Relaxed structures: In0.25Ga0.75N/Al0.875Ga0.125N on GaN(0001)

Each layer is strained to the substrate's lattice, and an alloy is one quasirandom cell.

A superlattice of the two layers (Al22Ga20In6N48), relaxed in r2SCAN:
96
Lattice="6.364 0 0 -3.182 5.5114 0 0 0 31.033" pbc="T T T"
N 1.7 0.881 0.611
N 4.682 0.881 0.617
N 0.009 3.795 0.633
N 3.188 3.675 0.679
Ga 3.187 1.834 1.349
Ga -1.585 4.618 1.312
Ga 1.599 4.615 1.325
In 0.012 1.84 1.353
N -1.659 4.662 3.264
N 1.679 4.655 3.289
N 3.184 1.835 3.361
N 0.02 1.758 3.453
Ga 4.789 0.921 4.021
Ga 3.204 3.699 3.956
Ga 1.593 0.902 4.05
In -0.003 3.715 4.117
N 3.293 3.735 5.907
N 1.511 0.854 6.041
N 4.87 0.963 5.962
N -0.077 3.625 6.241
Ga 0 1.805 6.78
In 3.191 1.851 6.776
Ga -1.615 4.593 6.787
In 1.649 4.602 6.843
N -0.012 1.817 8.806
N -1.624 4.584 8.787
N 3.176 1.844 8.916
N 1.599 4.585 8.968
Ga 1.585 0.899 9.471
Ga 4.76 0.92 9.519
Ga -0.03 3.671 9.463
Ga 3.191 3.668 9.554
N 1.674 0.861 11.417
N -0.022 3.771 11.432
N 4.673 0.876 11.451
N 3.18 3.661 11.514
Ga -1.605 4.602 12.132
Ga 1.581 4.599 12.107
In -0.001 1.826 12.185
Ga 3.168 1.82 12.15
N 1.673 4.648 14.073
N -1.693 4.651 14.088
N 3.169 1.829 14.156
N -0.008 1.733 14.29
Ga 4.75 0.898 14.849
Ga 3.17 3.68 14.794
Ga 1.594 0.9 14.86
In -0.007 3.713 14.88
N 1.593 0.9 16.836
N 4.758 0.899 16.834
N 3.175 3.67 16.803
N -0.006 3.671 17.003
Al -0.006 1.809 17.426
Al 3.176 1.831 17.402
Al -1.612 4.589 17.445
Al 1.6 4.589 17.449
N -0.003 1.815 19.315
N 3.176 1.834 19.3
N -1.61 4.594 19.324
N 1.601 4.592 19.334
Al 1.587 0.913 19.897
Al 4.769 0.917 19.894
Al -0.008 3.665 19.864
Al 3.182 3.666 19.9
N 1.592 0.915 21.789
N 4.769 0.958 21.779
N 3.218 3.649 21.78
N -0.04 3.651 21.757
Al 0.002 1.839 22.358
Al 3.177 1.835 22.369
Al -1.589 4.59 22.367
Ga 1.585 4.586 22.366
N 0.038 1.861 24.249
N 3.147 1.858 24.257
N -1.587 4.595 24.269
N 1.591 4.554 24.309
Al 1.591 0.92 24.851
Ga 4.778 0.928 24.863
Al -0.005 3.672 24.862
Al 3.191 3.674 24.854
N 1.592 0.924 26.748
N 3.189 3.678 26.741
N 4.78 0.927 26.81
N 0.001 3.676 26.754
Al 0.01 1.846 27.349
Al 3.181 1.85 27.327
Al -1.591 4.595 27.323
Al 1.599 4.589 27.327
N 0.009 1.848 29.244
N 3.185 1.856 29.206
N -1.593 4.596 29.209
N 1.604 4.593 29.212
Al 1.617 0.92 29.777
Al 4.76 0.92 29.776
Al 0.007 3.703 29.788
Al 3.187 3.678 29.804

A superlattice of the two layers (Al21Ga20In7N48), relaxed in r2SCAN:
96
Lattice="6.364 0 0 -3.182 5.5114 0 0 0 31.033" pbc="T T T"
N 0.016 1.745 0.599
N -1.662 4.657 0.6
N 3.179 1.835 0.685
N 1.673 4.643 0.688
Ga 1.573 0.911 1.334
Ga 4.802 0.936 1.309
Ga 3.21 3.692 1.301
In -0.019 3.663 1.408
N 4.893 0.994 3.243
N 3.305 3.742 3.23
N 1.506 0.875 3.322
N -0.072 3.634 3.528
Ga 0.01 1.823 4.089
In 3.198 1.851 4.06
Ga -1.604 4.612 4.072
In 1.652 4.625 4.111
N -0.001 1.832 6.095
N -1.609 4.602 6.063
N 3.19 1.858 6.193
N 1.612 4.602 6.234
Ga 1.6 0.914 6.746
Ga -0.015 3.691 6.734
Ga 4.77 0.932 6.8
Ga 3.202 3.685 6.821
N 1.69 0.875 8.68
N 4.684 0.888 8.728
N -0.006 3.792 8.69
N 3.191 3.674 8.783
In 0.017 1.848 9.43
Ga 3.177 1.831 9.422
Ga -1.586 4.617 9.387
Ga 1.591 4.61 9.381
N 1.672 4.647 11.345
N -1.662 4.66 11.33
N 3.175 1.83 11.424
N 0.017 1.755 11.522
Ga 3.199 3.694 12.013
Ga 1.59 0.898 12.115
Ga 4.782 0.915 12.07
In -0.007 3.712 12.179
N 4.864 0.96 14.004
N 3.293 3.73 13.961
N 1.511 0.848 14.091
N -0.082 3.62 14.295
Ga -0.004 1.796 14.821
In 3.188 1.844 14.827
Ga -1.617 4.591 14.842
In 1.644 4.6 14.883
N -0.015 1.804 16.831
N -1.623 4.583 16.837
N 3.171 1.826 16.976
N 1.588 4.582 17.015
Al -0.032 3.648 17.425
Al 1.566 0.897 17.455
Al 4.772 0.916 17.494
Al 3.185 3.664 17.499
N 1.573 0.9 19.349
N -0.061 3.635 19.317
N 4.771 0.955 19.367
N 3.22 3.646 19.366
Al -0.004 1.83 19.936
Al 3.168 1.826 19.926
Al -1.597 4.583 19.944
Ga 1.575 4.575 19.918
N 3.137 1.849 21.811
N 0.032 1.854 21.815
N -1.593 4.587 21.832
N 1.581 4.544 21.86
Al 1.585 0.912 22.405
Ga 4.766 0.917 22.413
Al -0.011 3.666 22.418
Al 3.181 3.665 22.406
N 1.586 0.914 24.291
N -0.006 3.668 24.301
N 3.181 3.67 24.293
N 4.77 0.916 24.353
Al 0.003 1.836 24.878
Al 3.172 1.837 24.871
Al -1.595 4.59 24.868
Al 1.588 4.582 24.876
N 3.177 1.837 26.745
N 0.004 1.837 26.757
N -1.592 4.593 26.751
N 1.59 4.587 26.76
Al 1.595 0.92 27.321
Al 4.768 0.922 27.313
Al -0.003 3.672 27.327
Al 3.183 3.667 27.321
N 1.602 0.924 29.2
N 4.766 0.964 29.193
N 3.219 3.647 29.198
N -0.033 3.656 29.211
Al 0.007 1.825 29.766
Al 3.18 1.835 29.804
Al -1.597 4.607 29.769
Ga 1.602 4.601 29.79
